Relaxed surfaces of Sc6O5 (C2/m)

Miller indices refer to the conventional cell with roughly a = 5.5 Å, b = 9.5 Å, c = 5.5 Å, beta = 109.7°. A slab's termination, or an adsorbate's site, needn't be the most stable one. Unless it was free, the lattice is the bulk crystal's, which may come from another functional.

A (021) slab (15 O and 18 Sc atoms), relaxed in RPBE:
33
Lattice="5.5538 0 0 0.9209 7.0911 0 0 0 24.8879" pbc="T T F"
Sc 2.583 2.432 7.583
O 1.672 0.515 7.775
Sc 1.885 5.627 8.092
O 0.93 3.519 8.335
Sc 5.503 1.449 8.602
O 5.615 6.434 8.931
Sc 4.689 4.404 9.101
O 3.688 2.423 9.516
Sc 2.851 0.339 9.728
O 2.779 5.409 10.054
Sc 1.874 3.387 10.376
Sc 0.911 6.352 11.019
O 5.531 4.323 11.242
Sc 4.591 2.28 11.57
O 3.692 0.242 11.848
Sc 3.681 5.316 12.096
O 2.777 3.246 12.444
Sc 1.873 1.175 12.792
O 1.862 6.249 13.04
Sc 0.963 4.211 13.318
O 5.576 2.168 13.646
Sc 4.643 0.14 13.869
Sc 3.68 3.105 14.512
O 2.775 1.082 14.834
Sc 2.703 6.152 15.16
O 1.866 4.069 15.372
Sc 0.865 2.088 15.787
O 5.493 0.057 15.957
Sc 5.604 5.042 16.286
O 4.624 2.972 16.553
Sc 3.669 0.865 16.795
O 3.882 5.976 17.113
Sc 2.971 4.06 17.305

A (021) slab with H added as an adsorbate (1 H, 15 O and 18 Sc atoms), relaxed in RPBE with the first 22 atoms held:
34
Lattice="5.5538 0 0 0.9209 7.0911 0 0 0 24.8879" pbc="T T F"
Sc 2.583 2.432 6.333
O 1.672 0.515 6.525
Sc 1.885 5.627 6.842
O 0.93 3.519 7.085
Sc 5.503 1.449 7.352
O 5.615 6.434 7.681
Sc 4.689 4.404 7.851
O 3.688 2.423 8.266
Sc 2.851 0.339 8.478
O 2.779 5.409 8.804
Sc 1.874 3.387 9.126
Sc 0.911 6.352 9.769
O 5.531 4.323 9.992
Sc 4.591 2.28 10.32
O 3.692 0.242 10.598
Sc 3.681 5.316 10.846
O 2.777 3.246 11.194
Sc 1.873 1.175 11.542
O 1.862 6.249 11.79
Sc 0.963 4.211 12.068
O 5.576 2.168 12.396
Sc 4.643 0.14 12.619
Sc 3.69 3.096 13.246
O 2.778 1.071 13.579
Sc 2.691 6.153 13.884
O 1.886 4.067 14.164
Sc 0.864 2.055 14.509
O 5.493 0.044 14.693
Sc 5.63 5.027 15.071
O 4.637 2.95 15.329
Sc 3.658 0.869 15.531
O 3.856 5.952 15.752
Sc 2.923 4.014 16.066
H 1.175 4.743 16.721

A (021) slab with H added as an adsorbate (1 H, 15 O and 18 Sc atoms), relaxed in RPBE with the first 22 atoms held:
34
Lattice="5.5538 0 0 0.9209 7.0911 0 0 0 24.8879" pbc="T T F"
Sc 2.583 2.432 6.333
O 1.672 0.515 6.525
Sc 1.885 5.627 6.842
O 0.93 3.519 7.085
Sc 5.503 1.449 7.352
O 5.615 6.434 7.681
Sc 4.689 4.404 7.851
O 3.688 2.423 8.266
Sc 2.851 0.339 8.478
O 2.779 5.409 8.804
Sc 1.874 3.387 9.126
Sc 0.911 6.352 9.769
O 5.531 4.323 9.992
Sc 4.591 2.28 10.32
O 3.692 0.242 10.598
Sc 3.681 5.316 10.846
O 2.777 3.246 11.194
Sc 1.873 1.175 11.542
O 1.862 6.249 11.79
Sc 0.963 4.211 12.068
O 5.576 2.168 12.396
Sc 4.643 0.14 12.619
Sc 3.693 3.118 13.252
O 2.773 1.106 13.586
Sc 2.724 6.152 13.904
O 1.873 4.063 14.137
Sc 0.885 2.098 14.486
O 5.524 0.052 14.718
Sc 5.626 5.057 15.052
O 4.626 2.962 15.314
Sc 3.718 0.881 15.495
O 3.892 6.002 15.867
Sc 2.99 4.11 16.046
H 2.168 2.122 16.185
